Relaxed surfaces of Co3Ta4Au2 (I4/mmm)

Miller indices refer to the conventional cell with roughly a = 3.0 Å, c = 30.7 Å. A slab's termination, or an adsorbate's site, needn't be the most stable one. Unless it was free, the lattice is the bulk crystal's, which may come from another functional.

A (001) slab with F added as an adsorbate (8 Au, 12 Co, 1 F and 16 Ta atoms, net moment 22.9 μB), relaxed in r2SCAN with the first 20 atoms held:
37
Lattice="6.0319 0 0 0 6.0319 0 0 0 28.1878" pbc="T T F"
Au 0 0 6.244
Au 3.016 0 6.244
Au 0 3.016 6.244
Au 3.016 3.016 6.244
Ta 1.508 1.508 8.121
Ta 4.524 1.508 8.121
Ta 1.508 4.524 8.121
Ta 4.524 4.524 8.121
Co 0 0 9.752
Co 3.016 0 9.752
Co 0 3.016 9.752
Co 3.016 3.016 9.752
Ta 1.508 1.508 11.281
Ta 4.524 1.508 11.281
Ta 1.508 4.524 11.281
Ta 4.524 4.524 11.281
Co 0 0 12.844
Co 3.016 0 12.844
Co 0 3.016 12.844
Co 3.016 3.016 12.844
Ta 1.506 1.508 14.409
Ta 4.524 1.508 14.407
Ta 1.506 4.524 14.407
Ta 4.524 4.524 14.417
Co 3.018 3.019 15.931
Co 6.027 3.02 15.938
Co 3.018 6.029 15.931
Co 6.027 6.028 15.938
Ta 1.504 1.508 17.524
Ta 4.521 1.508 17.562
Ta 1.514 4.524 17.564
Ta 4.51 4.524 17.638
Au 3.025 3.028 19.482
Au 6.026 3.019 19.468
Au 3.025 6.02 19.482
Au 6.026 6.029 19.468
F 1.734 1.508 20.857

A (001) slab (8 Au, 12 Co and 16 Ta atoms, net moment 23.4 μB), relaxed in r2SCAN with the first 20 atoms held:
36
Lattice="6.0319 0 0 0 6.0319 0 0 0 28.1878" pbc="T T F"
Au 0 0 6.244
Au 3.016 0 6.244
Au 0 3.016 6.244
Au 3.016 3.016 6.244
Ta 1.508 1.508 8.121
Ta 4.524 1.508 8.121
Ta 1.508 4.524 8.121
Ta 4.524 4.524 8.121
Co 0 0 9.752
Co 3.016 0 9.752
Co 0 3.016 9.752
Co 3.016 3.016 9.752
Ta 1.508 1.508 11.281
Ta 4.524 1.508 11.281
Ta 1.508 4.524 11.281
Ta 4.524 4.524 11.281
Co 0 0 12.844
Co 3.016 0 12.844
Co 0 3.016 12.844
Co 3.016 3.016 12.844
Ta 1.507 1.508 14.407
Ta 4.524 1.508 14.407
Ta 1.507 4.524 14.407
Ta 4.524 4.524 14.406
Co 3.015 0 15.938
Co 6.031 0 15.938
Co 3.015 3.016 15.938
Co 6.031 3.016 15.938
Ta 1.507 1.508 17.566
Ta 4.523 1.508 17.566
Ta 1.507 4.524 17.566
Ta 4.522 4.524 17.566
Au -0.001 0 19.444
Au 3.014 0.001 19.445
Au -0.001 3.016 19.444
Au 3.014 3.015 19.445
